Relaxed point defects in LaLuO3 (Pnma)

Each is one defect in a periodic cell, named by the atoms that it adds and removes. Nearby atoms may have rearranged, and its site needn't be the most stable one. Unless it was free, the lattice is the bulk crystal's, which may come from another functional.

F in place of one O atom (FLa16Lu16O47, charge -3, atomic moments summing to 1.1 μB), loosely relaxed in r2SCAN+rVV10:
80
Lattice="0 0 11.6039 -5.993 -8.3356 5.802 5.993 -8.3356 5.802" pbc="T T T"
La -0.351 -2.102 3.05
O 1.153 -3.686 4.017
O -1.777 -3.589 4.686
O -0.273 -6.22 5.137
Lu -0.025 -4.162 5.848
Lu 0.011 -0.022 5.837
La 3.24 -6.257 5.857
La -2.63 -6.349 6.013
O 0.395 -2.086 6.465
O -4.156 -7.947 6.927
O 1.829 -4.627 6.958
O 1.669 -7.564 7.152
O -1.143 -7.949 7.534
O 4.688 -7.819 7.484
O -1.239 -4.803 7.543
O -2.653 -10.491 7.985
O 3.22 -10.397 8.257
La 0.211 -6.306 8.63
La -0.241 -10.395 8.662
Lu -2.98 -8.414 8.722
Lu 2.961 -8.253 8.749
Lu 2.949 -12.552 8.826
Lu 3.004 -4.21 8.765
La -0.26 -2.079 8.79
O -3.175 -6.311 9.272
O 2.667 -6.221 9.538
O 1.091 -8.833 9.805
O 1.123 -11.908 9.883
O -4.799 -8.891 9.851
O 1.285 -3.543 9.937
O -1.604 -3.624 10.29
O -1.777 -9.027 10.425
O -1.898 -12.129 10.542
O 4.194 -8.805 10.476
O -0.329 -14.612 10.935
O -0.335 -6.265 10.919
La 2.65 -10.346 11.463
Lu -0.009 -12.53 11.644
La -3.273 -10.505 11.562
Lu -0.066 -8.342 11.632
La -2.811 -6.133 11.65
Lu 0.043 -4.205 11.598
Lu -0.007 -0.009 11.597
La 3.357 -6.317 11.802
O 0.228 -10.441 12.365
O 0.184 -2.103 12.359
O 1.896 -7.974 12.595
O 1.816 -13.102 12.715
O -4.231 -7.749 12.8
O 1.779 -4.785 12.782
O -1.354 -7.603 13.218
O -1.324 -4.57 13.294
O -1.208 -13.068 13.4
O 4.767 -7.803 13.373
O 3.563 -10.465 13.507
O -2.727 -10.411 13.838
La 0.334 -14.616 14.428
La 0.243 -6.236 14.431
Lu 2.913 -12.422 14.535
Lu -2.96 -8.29 14.515
Lu 3 -4.21 14.505
La -0.384 -10.493 14.641
Lu 2.851 -8.5 14.568
O 2.72 -6.324 15.125
O 0.67 -8.405 15.15
F 1.976 -10.5 15.321
O -3.271 -6.26 15.352
O -4.765 -8.852 15.66
O 4.366 -9.018 16.098
O -1.777 -11.925 16.313
O -1.839 -8.846 16.34
O -0.262 -14.622 16.718
La -3.299 -10.376 17.303
Lu 0.182 -8.329 17.296
Lu 0.106 -12.533 17.369
La 3.036 -10.525 17.507
O 0.483 -10.425 17.96
O 1.665 -13.167 18.81
O -1.19 -13.063 19.138
La 0.255 -14.633 20.231

F in place of one O atom (FLa40Lu40O119, charge +1), relaxed in r2SCAN+rVV10:
200
Lattice="5.993 8.3356 -11.6039 5.993 -8.3356 -11.6039 -11.9861 8.3356 -5.802" pbc="T T T"
La -0.303 6.256 -26.024
O 1.168 4.702 -24.99
O 1.161 7.821 -24.997
O 4.167 4.698 -24.328
O -1.832 7.821 -24.323
La 2.697 6.251 -23.294
Lu 0.003 4.172 -23.208
Lu 5.994 4.172 -23.206
Lu 0.005 8.349 -23.21
La 9.286 2.086 -23.134
La -2.717 10.388 -23.125
O 0.305 6.262 -22.515
O 7.818 0.541 -22.083
O 1.825 3.634 -22.085
O 7.828 3.646 -22.085
O 4.822 0.537 -21.424
O 10.808 0.518 -21.44
O -1.171 3.637 -21.43
O 4.827 3.641 -21.425
O -1.176 8.873 -21.431
O -2.689 6.254 -21.005
O 3.299 6.255 -21.012
La 0.3 2.087 -20.396
La 6.294 2.09 -20.387
La 0.299 10.389 -20.354
Lu 3.002 0.023 -20.285
Lu 8.984 -0.002 -20.309
Lu -2.994 4.172 -20.307
Lu 2.996 4.173 -20.308
Lu -2.997 8.336 -20.298
Lu -3.003 12.508 -20.304
La -0.296 6.256 -20.233
O -3.299 2.08 -19.619
O 2.688 2.094 -19.597
O 8.693 2.088 -19.605
O -3.299 10.422 -19.6
O 7.165 -0.525 -19.179
O -4.812 4.702 -19.168
O 1.172 4.71 -19.185
O 7.183 4.712 -19.173
O -4.819 7.797 -19.18
O 1.162 7.821 -19.189
O -4.823 13.034 -19.187
O 4.164 -0.524 -18.514
O -1.831 4.694 -18.518
O 4.175 4.705 -18.531
O -1.826 7.803 -18.524
O 4.163 7.806 -18.527
O -0.313 2.085 -18.116
O 5.699 2.087 -18.105
O -0.306 10.416 -18.094
La 2.699 -2.083 -17.484
La 8.69 -2.087 -17.483
La -3.299 6.254 -17.488
La 2.699 6.254 -17.488
Lu 0 0.005 -17.402
Lu 5.988 0 -17.4
La -2.704 2.069 -17.354
Lu -5.992 4.171 -17.395
Lu 0.009 4.165 -17.417
Lu 5.999 4.171 -17.405
Lu -0.002 8.33 -17.397
La 3.307 2.09 -17.317
La -2.697 10.417 -17.313
O 0.303 -2.081 -16.706
O 6.297 -2.083 -16.701
O 0.303 6.249 -16.7
O -5.701 6.26 -16.697
O 6.299 6.257 -16.703
O -5.685 14.586 -16.7
O 7.816 -4.698 -16.279
O -4.173 0.537 -16.283
O 1.826 0.537 -16.276
O 7.815 0.526 -16.275
O 1.829 3.632 -16.285
O 7.831 3.634 -16.292
O -4.168 8.862 -16.281
O 1.824 8.869 -16.28
O -4.173 11.97 -16.28
O -4.171 3.634 -16.25
O -1.176 0.538 -15.628
O 4.826 0.541 -15.622
O -1.151 3.615 -15.632
O 4.826 3.646 -15.625
O -1.171 8.847 -15.613
O -1.177 11.97 -15.628
O -2.696 -2.078 -15.198
O 3.306 -2.084 -15.204
O -2.7 6.23 -15.191
O 3.297 6.256 -15.207
La -5.707 2.032 -14.613
La 0.335 2.058 -14.589
La 6.291 2.091 -14.584
Lu -2.893 4.127 -14.552
La -5.694 10.425 -14.592
La 0.297 10.422 -14.59
Lu 2.997 -4.167 -14.504
Lu -2.994 0.007 -14.502
Lu 3.01 -0.004 -14.503
Lu 2.996 4.175 -14.506
La -6.391 6.349 -14.469
Lu -3.007 8.326 -14.498
Lu 3.002 8.341 -14.506
Lu -2.998 12.505 -14.503
La -0.303 -2.083 -14.424
La 5.698 -2.092 -14.422
La 5.69 6.248 -14.426
La -0.279 6.286 -14.425
O -3.335 2.107 -13.787
O 2.704 2.087 -13.805
O -3.313 10.413 -13.802
O 2.691 10.422 -13.803
O 1.173 -3.626 -13.38
O 1.168 -0.519 -13.389
F -4.814 4.673 -13.396
O 1.163 4.708 -13.39
O -4.822 7.745 -13.381
O 1.176 7.816 -13.376
O -7.756 4.764 -12.77
O 4.166 -3.645 -12.717
O -1.832 -0.523 -12.722
O 4.169 -0.533 -12.723
O -1.868 4.693 -12.709
O 4.161 4.7 -12.722
O -7.815 7.812 -12.748
O -1.822 7.817 -12.718
O 4.167 7.801 -12.728
O -7.817 13.037 -12.729
O 5.697 -6.25 -12.292
O -6.291 2.111 -12.316
O -0.308 2.089 -12.319
O 5.687 2.086 -12.297
O -6.287 10.418 -12.307
O -0.302 10.426 -12.308
La 2.686 -2.081 -11.702
La 2.693 6.254 -11.685
Lu -0.003 0.004 -11.604
Lu 5.995 0.009 -11.615
Lu -0.006 4.171 -11.612
Lu 5.991 4.174 -11.604
La -3.24 6.292 -11.61
Lu -5.986 8.335 -11.611
Lu 5.991 8.325 -11.616
Lu 0.006 8.35 -11.596
La -2.691 2.088 -11.509
La 3.292 2.098 -11.528
Lu -6.044 4.163 -11.528
La -8.684 10.43 -11.517
La -2.692 10.426 -11.524
O 0.301 -2.077 -10.903
O -5.662 6.242 -10.92
O 0.279 6.257 -10.91
O -4.177 0.55 -10.471
O 1.82 0.554 -10.489
O 1.818 3.65 -10.488
O -4.15 3.689 -10.527
O -4.15 8.845 -10.49
O 4.845 -4.68 -9.797
O -1.174 0.544 -9.826
O 4.84 0.475 -9.795
O -7.162 3.629 -9.819
O -1.18 3.644 -9.83
O 4.815 3.627 -9.829
O -7.155 8.855 -9.829
O 3.281 -2.066 -9.408
O -8.673 6.248 -9.421
O -2.686 6.266 -9.367
O 3.294 6.254 -9.405
La 0.287 2.102 -8.783
Lu 3.001 -4.17 -8.7
Lu -2.994 -0.002 -8.704
Lu 2.958 0.031 -8.704
Lu -3.003 4.169 -8.696
Lu 2.991 4.173 -8.704
Lu -8.992 8.329 -8.714
La -0.303 -2.087 -8.62
La -6.293 6.268 -8.606
La -0.294 6.257 -8.615
O -3.307 2.089 -8.008
O 2.684 2.095 -7.997
O 1.163 -0.533 -7.579
O -4.834 4.695 -7.588
O 1.168 4.703 -7.579
O -10.812 7.802 -7.586
O -4.824 7.812 -7.578
O -7.815 4.711 -6.93
O -1.829 4.696 -6.923
O -7.821 7.811 -6.926
O -0.312 2.088 -6.504
La 2.686 -2.07 -5.893
La -9.286 6.253 -5.877
Lu -0.007 0.008 -5.802
Lu -5.998 4.171 -5.799
Lu -0.001 4.169 -5.798
La -2.698 2.085 -5.716
O 1.834 0.528 -4.694
O -4.167 3.641 -4.681
O -1.168 0.537 -4.019
O -1.169 3.639 -4.018
La 0.3 2.089 -2.981

F in place of one O atom (FLa40Lu40O119, charge -2, atomic moments summing to 0.6 μB), loosely relaxed in r2SCAN+rVV10:
200
Lattice="5.993 8.3356 -11.6039 5.993 -8.3356 -11.6039 -11.9861 8.3356 -5.802" pbc="T T T"
La -0.328 6.253 -26.041
O 1.172 4.726 -24.973
O 1.148 7.838 -25.019
O 4.162 4.696 -24.312
O -1.799 7.781 -24.336
La 2.701 6.252 -23.263
Lu 0 4.187 -23.191
Lu 5.996 4.175 -23.193
Lu 0.015 8.326 -23.185
La 9.263 2.051 -23.114
La -2.619 10.481 -23.107
O 0.314 6.26 -22.478
O 1.833 3.657 -22.08
O 7.793 0.524 -22.04
O 7.765 3.594 -22.04
O 10.792 0.365 -21.45
O 4.82 0.543 -21.417
O 4.802 3.624 -21.434
O -1.162 3.66 -21.403
O -1.178 8.893 -21.446
O -2.695 6.251 -21.008
O 3.294 6.253 -20.991
La 6.316 2.114 -20.39
La 0.289 10.47 -20.412
Lu 3.008 0.029 -20.275
Lu 8.962 -0.024 -20.278
La 0.297 2.108 -20.347
Lu -3.002 4.163 -20.283
Lu 3 4.175 -20.292
Lu -2.991 8.334 -20.306
Lu -2.963 12.512 -20.316
La -0.307 6.239 -20.187
O -3.289 2.087 -19.555
O 2.684 2.102 -19.571
O 8.722 2.066 -19.58
O -3.266 10.425 -19.616
O -4.859 4.676 -19.201
O 1.164 4.679 -19.168
O 7.181 4.673 -19.202
O -4.83 7.815 -19.199
O 1.195 7.773 -19.169
O -4.816 13.001 -19.193
O 7.171 -0.568 -19.143
O 4.163 -0.482 -18.479
O -1.808 4.717 -18.535
O 4.175 4.706 -18.521
O -1.809 7.783 -18.545
O 4.166 7.803 -18.487
O -0.323 2.097 -18.069
O 5.692 2.091 -18.103
O -0.291 10.435 -18.094
La 2.689 -2.062 -17.491
La 8.691 -2.089 -17.476
La -3.314 6.213 -17.462
La 2.686 6.259 -17.492
Lu -0.011 0.004 -17.402
Lu 6.009 0.017 -17.381
Lu -0.013 4.183 -17.367
Lu 6.009 4.174 -17.422
Lu -0.001 8.342 -17.411
Lu -5.983 8.353 -17.422
Lu -5.989 12.485 -17.398
La 3.306 2.088 -17.304
La -2.674 10.435 -17.324
La -2.709 2.148 -17.222
O 0.313 -2.071 -16.671
O 6.305 -2.078 -16.681
O 6.324 6.245 -16.696
O -5.73 6.264 -16.705
O 0.305 6.261 -16.701
O -5.686 14.561 -16.712
O -4.099 3.785 -16.393
O 7.839 -4.697 -16.273
O -4.18 0.49 -16.309
O 1.83 0.532 -16.293
O 7.831 0.576 -16.277
O 1.815 3.64 -16.263
O 7.834 3.659 -16.284
O -4.165 8.883 -16.308
O 1.816 8.853 -16.266
O -4.156 11.98 -16.281
O -1.197 8.928 -15.668
O -1.159 0.538 -15.613
O 4.82 0.557 -15.609
O -1.189 3.72 -15.567
O 4.837 3.651 -15.623
O -1.154 11.996 -15.594
O -2.672 -2.09 -15.237
O 3.285 -2.072 -15.198
O 3.31 6.243 -15.213
O -2.709 6.295 -15.229
La -5.743 1.893 -14.611
La 0.239 2.127 -14.563
La 6.327 2.103 -14.599
La 0.298 10.418 -14.584
Lu 2.999 -4.163 -14.487
Lu -2.985 -0.026 -14.52
Lu 2.975 0.018 -14.505
Lu 2.997 4.165 -14.499
Lu 2.989 8.316 -14.495
Lu -2.991 8.356 -14.519
La -5.67 10.405 -14.546
Lu -2.995 12.523 -14.499
La -0.289 -2.077 -14.399
La 5.673 -2.089 -14.398
Lu -3.182 4.271 -14.365
La -0.335 6.197 -14.398
La 5.693 6.217 -14.432
La -6.298 6.469 -14.416
F -5.492 4.202 -14.14
O -3.288 2.076 -14.011
O 2.657 2.093 -13.795
O 2.695 10.416 -13.821
O -3.266 10.455 -13.806
O -4.908 8.096 -13.459
O 1.187 -3.623 -13.353
O 1.167 -0.521 -13.345
O 1.223 4.712 -13.325
O 1.193 7.775 -13.344
O -1.818 -0.583 -12.752
O -1.685 4.805 -12.804
O -1.794 7.869 -12.77
O 4.176 -3.576 -12.74
O 4.148 -0.486 -12.715
O -7.791 4.71 -12.734
O 4.174 4.687 -12.72
O -7.807 7.832 -12.717
O 4.169 7.759 -12.74
O -7.82 13.038 -12.719
O 5.7 -6.283 -12.318
O -6.225 2.068 -12.298
O -0.368 2.097 -12.279
O 5.684 2.084 -12.322
O -0.278 10.426 -12.295
O -6.313 10.457 -12.277
La 2.678 -2.037 -11.689
La -2.887 2.269 -11.654
Lu -5.818 4.212 -11.737
La 2.684 6.231 -11.685
Lu 5.962 -4.182 -11.576
Lu -0.061 0.032 -11.579
Lu -0.005 4.159 -11.583
La -3.165 6.332 -11.578
Lu 0.004 8.338 -11.594
Lu 5.991 8.299 -11.644
Lu -5.964 8.371 -11.571
La 3.296 2.076 -11.527
La -8.681 10.412 -11.504
La -2.68 10.441 -11.521
O 0.296 -2.078 -10.905
O -5.636 6.299 -10.909
O 0.266 6.255 -10.867
O -4.127 0.53 -10.502
O 1.837 0.518 -10.497
O 1.824 3.616 -10.466
O -4.158 8.912 -10.451
O -4.303 3.554 -10.228
O 4.644 -4.955 -10.011
O -7.149 3.69 -9.892
O 4.836 0.508 -9.806
O 4.814 3.623 -9.823
O -1.18 3.676 -9.788
O -7.173 8.912 -9.822
O -1.014 0.357 -9.634
O 3.311 -2.084 -9.405
O 3.259 6.224 -9.386
O -8.658 6.263 -9.397
O -2.69 6.241 -9.226
La 0.286 2.091 -8.754
Lu 3.045 -4.181 -8.72
Lu -2.985 0.027 -8.699
Lu 2.973 0.009 -8.697
Lu 2.993 4.15 -8.691
La -6.253 6.229 -8.654
Lu -8.97 8.345 -8.673
La -0.297 -2.044 -8.62
Lu -2.989 4.138 -8.622
La -0.306 6.238 -8.591
O 2.678 2.073 -7.989
O -3.274 2.061 -7.918
O 1.163 4.677 -7.562
O -10.803 7.757 -7.593
O -4.836 7.833 -7.585
O 1.207 -0.553 -7.532
O -4.797 4.747 -7.505
O -7.815 4.662 -6.908
O -7.794 7.754 -6.929
O -1.83 4.669 -6.835
O -0.282 2.08 -6.471
La 2.737 -2.106 -5.883
La -9.288 6.235 -5.898
Lu 0.012 -0.01 -5.775
Lu -5.983 4.177 -5.774
Lu 0.008 4.167 -5.767
La -2.681 2.074 -5.665
O 1.823 0.555 -4.639
O -4.177 3.621 -4.643
O -1.169 0.527 -4.004
O -1.159 3.639 -3.988
La 0.319 2.084 -2.968

F in place of one O atom (FLa40Lu40O119, atomic moments summing to 0.5 μB), relaxed in r2SCAN+rVV10:
200
Lattice="5.993 8.3356 -11.6039 5.993 -8.3356 -11.6039 -11.9861 8.3356 -5.802" pbc="T T T"
La -0.308 6.253 -26.034
O 1.173 4.71 -24.983
O 1.155 7.822 -25.004
O 4.168 4.705 -24.326
O -1.817 7.8 -24.33
La 2.697 6.254 -23.284
Lu 0.007 4.17 -23.203
Lu 5.994 4.172 -23.204
Lu 0.005 8.326 -23.197
La 9.285 2.074 -23.122
La -2.665 10.424 -23.123
O 0.311 6.248 -22.495
O 7.815 0.53 -22.067
O 1.828 3.628 -22.077
O 7.8 3.626 -22.07
O 10.8 0.426 -21.446
O 4.822 0.528 -21.425
O -1.163 3.633 -21.422
O 4.821 3.634 -21.424
O -1.167 8.879 -21.431
O -2.688 6.246 -21.013
O 3.309 6.245 -21.007
La 0.3 2.085 -20.371
La 6.306 2.093 -20.389
La 0.308 10.431 -20.4
Lu 3.009 0.026 -20.268
Lu 8.973 -0.024 -20.297
Lu -2.994 4.164 -20.307
Lu 2.997 4.167 -20.3
Lu -2.988 8.329 -20.305
Lu 3.002 8.325 -20.293
Lu -2.977 12.503 -20.313
La -0.301 6.241 -20.211
O -3.289 2.076 -19.61
O 2.688 2.094 -19.581
O 8.71 2.068 -19.598
O -3.275 10.419 -19.615
O 7.164 -0.55 -19.167
O -4.827 4.686 -19.192
O 1.173 4.694 -19.169
O 7.177 4.675 -19.191
O -4.82 7.797 -19.19
O 1.178 7.784 -19.178
O -4.816 13.008 -19.194
O 4.167 -0.512 -18.491
O -1.821 4.692 -18.529
O 4.174 4.694 -18.523
O -1.82 7.781 -18.531
O 4.179 7.784 -18.523
O -0.312 2.089 -18.09
O 5.695 2.08 -18.107
O -0.299 10.42 -18.11
La 2.698 -2.088 -17.494
La 8.695 -2.092 -17.486
La -3.305 6.224 -17.477
La 2.692 6.248 -17.484
Lu -0.003 0 -17.401
Lu 6.003 0.002 -17.389
Lu -5.995 4.143 -17.398
Lu -0.005 4.173 -17.39
Lu 6.004 4.159 -17.408
Lu -0.001 8.332 -17.409
Lu -5.988 12.491 -17.403
La -2.705 2.093 -17.325
La 3.306 2.085 -17.304
La -2.685 10.423 -17.328
O 0.306 -2.082 -16.696
O 6.304 -2.09 -16.698
O -5.72 6.247 -16.711
O 6.315 6.24 -16.706
O 0.297 6.251 -16.692
O -5.677 14.568 -16.708
O 7.831 -4.705 -16.284
O -4.187 0.537 -16.274
O 1.821 0.539 -16.277
O 7.828 0.543 -16.278
O 1.82 3.635 -16.27
O 7.838 3.642 -16.291
O -4.11 3.694 -16.345
O -4.165 8.872 -16.3
O 1.825 8.855 -16.281
O -4.16 11.971 -16.283
O -1.178 0.549 -15.624
O 4.829 0.543 -15.613
O 4.833 3.637 -15.623
O -1.184 3.675 -15.588
O -1.181 8.878 -15.643
O -1.167 11.977 -15.619
O -2.687 -2.073 -15.204
O 3.301 -2.083 -15.209
O 3.312 6.245 -15.212
O -2.75 6.251 -15.185
La -5.739 1.959 -14.605
La 0.299 2.089 -14.59
La 6.316 2.089 -14.591
La -5.684 10.403 -14.572
La 0.301 10.413 -14.589
Lu 3.001 -4.172 -14.503
Lu -2.992 0.006 -14.504
Lu 2.997 0 -14.507
Lu -3.006 4.174 -14.479
Lu 3.003 4.17 -14.501
La -6.355 6.411 -14.466
Lu -2.999 8.341 -14.516
Lu 2.999 8.326 -14.504
Lu -2.997 12.511 -14.502
La -0.296 -2.088 -14.42
La 5.691 -2.098 -14.415
La -0.311 6.241 -14.403
La 5.698 6.232 -14.432
F -5.264 4.274 -13.891
O -3.33 2.102 -13.792
O 2.685 2.086 -13.801
O -3.297 10.43 -13.802
O 2.694 10.416 -13.814
O 1.183 -3.628 -13.371
O 1.171 -0.533 -13.38
O 1.195 4.707 -13.363
O 1.187 7.79 -13.367
O -4.869 7.886 -13.435
O -1.762 4.762 -12.761
O -1.795 7.858 -12.759
O 4.177 -3.623 -12.736
O -1.832 -0.522 -12.72
O 4.159 -0.519 -12.719
O -7.787 4.714 -12.742
O 4.169 4.69 -12.717
O -7.812 7.81 -12.733
O 4.174 7.777 -12.738
O -7.814 13.029 -12.724
O 5.706 -6.278 -12.316
O -6.27 2.079 -12.298
O -0.307 2.086 -12.308
O 5.683 2.077 -12.309
O -6.29 10.422 -12.296
O -0.289 10.428 -12.303
La 2.699 -2.077 -11.696
La 2.692 6.248 -11.686
Lu 0 0.001 -11.601
Lu 6 0.007 -11.622
Lu -5.931 4.187 -11.629
Lu 0.002 4.166 -11.603
La -3.157 6.346 -11.565
Lu -5.971 8.337 -11.592
Lu 0.019 8.349 -11.6
Lu 5.995 8.305 -11.63
La -2.703 2.074 -11.51
La 3.293 2.089 -11.533
La -8.675 10.413 -11.513
La -2.681 10.429 -11.521
O 0.308 -2.08 -10.896
O -5.644 6.258 -10.921
O 0.266 6.256 -10.89
O -4.152 0.505 -10.482
O 1.828 0.542 -10.486
O 1.824 3.631 -10.477
O -4.137 8.852 -10.48
O -4.198 3.562 -10.409
O 4.732 -4.85 -9.93
O -7.129 3.682 -9.871
O 4.858 0.444 -9.78
O -1.167 0.538 -9.818
O -1.189 3.643 -9.831
O 4.814 3.603 -9.832
O -7.153 8.867 -9.822
O 3.307 -2.084 -9.404
O -8.667 6.248 -9.41
O 3.281 6.229 -9.397
O -2.686 6.245 -9.269
La 0.288 2.098 -8.775
Lu 3.025 -4.186 -8.711
Lu 2.961 0.015 -8.697
Lu -2.997 4.143 -8.669
Lu 3 4.154 -8.697
Lu -8.979 8.326 -8.701
La -0.297 -2.102 -8.614
La -6.274 6.249 -8.638
La -0.297 6.241 -8.598
O -3.294 2.062 -7.97
O 2.687 2.076 -7.993
O 1.171 -0.553 -7.578
O -4.823 4.701 -7.57
O 1.166 4.678 -7.579
O -10.8 7.773 -7.586
O -4.828 7.817 -7.578
O -7.811 4.693 -6.927
O -1.829 4.665 -6.887
O -7.816 7.793 -6.919
O -0.296 2.073 -6.497
La 2.713 -2.098 -5.891
La -9.281 6.237 -5.883
Lu 0.009 -0.012 -5.798
Lu -5.989 4.166 -5.797
Lu 0.006 4.158 -5.79
La -2.689 2.076 -5.698
O 1.835 0.527 -4.678
O -4.169 3.632 -4.673
O -1.165 0.522 -4.022
O -1.162 3.628 -4.011
La 0.311 2.074 -2.985

F in place of one O atom (FLa16Lu16O47, charge -3, atomic moments summing to 1 μB), relaxed in HSE06:
80
Lattice="0 0 11.6039 -5.993 -8.3356 5.802 5.993 -8.3356 5.802" pbc="T T T"
La -0.354 -2.104 3.042
O 1.145 -3.674 4.011
O -1.78 -3.575 4.681
O -0.296 -6.217 5.119
Lu -0.027 -4.16 5.845
Lu 0.01 -0.024 5.832
La 3.245 -6.253 5.869
La -2.638 -6.349 6.011
O 0.409 -2.086 6.483
O -4.158 -7.926 6.933
O 1.835 -4.631 6.951
O 1.664 -7.543 7.157
O -1.152 -7.933 7.544
O 4.693 -7.804 7.484
O -1.234 -4.827 7.537
O -2.635 -10.489 7.974
O 3.236 -10.4 8.225
La 0.21 -6.31 8.626
La -0.239 -10.391 8.672
Lu -2.988 -8.416 8.728
Lu 2.964 -8.254 8.742
Lu 2.951 -12.555 8.822
Lu 3.009 -4.211 8.762
La -0.265 -2.079 8.804
O -3.207 -6.316 9.308
O 2.658 -6.221 9.546
O -4.81 -8.904 9.845
O 1.097 -8.848 9.805
O 1.125 -11.895 9.879
O 1.292 -3.533 9.936
O -1.596 -3.612 10.289
O -1.785 -9.035 10.433
O -1.903 -12.115 10.547
O 4.194 -8.821 10.471
O -0.346 -14.611 10.915
O -0.355 -6.268 10.903
La 2.662 -10.347 11.467
Lu -0.007 -12.53 11.642
La -3.276 -10.508 11.562
Lu -0.061 -8.343 11.629
Lu 0.047 -4.208 11.596
Lu -0.004 -0.006 11.594
La -2.802 -6.139 11.666
La 3.352 -6.321 11.802
O 0.252 -10.44 12.374
O 0.206 -2.104 12.367
O 1.897 -7.964 12.597
O 1.819 -13.12 12.711
O -4.225 -7.745 12.789
O 1.78 -4.804 12.785
O -1.351 -7.585 13.217
O -1.313 -4.588 13.3
O -1.207 -13.087 13.396
O 4.771 -7.788 13.366
O 3.562 -10.467 13.51
O -2.69 -10.408 13.816
La 0.335 -14.603 14.434
La 0.248 -6.243 14.439
Lu 2.915 -12.432 14.538
Lu -2.961 -8.288 14.512
Lu 2.997 -4.208 14.509
La -0.372 -10.488 14.633
Lu 2.848 -8.491 14.578
O 0.65 -8.404 15.144
O 2.695 -6.315 15.156
F 1.977 -10.499 15.319
O -3.289 -6.262 15.361
O -4.761 -8.863 15.659
O 4.377 -9.033 16.094
O -1.774 -11.906 16.308
O -1.842 -8.856 16.335
O -0.28 -14.622 16.704
La -3.29 -10.373 17.298
Lu 0.177 -8.323 17.3
Lu 0.106 -12.534 17.375
La 3.029 -10.519 17.489
O 0.491 -10.422 17.989
O 1.663 -13.192 18.814
O -1.194 -13.075 19.147
La 0.253 -14.634 20.221
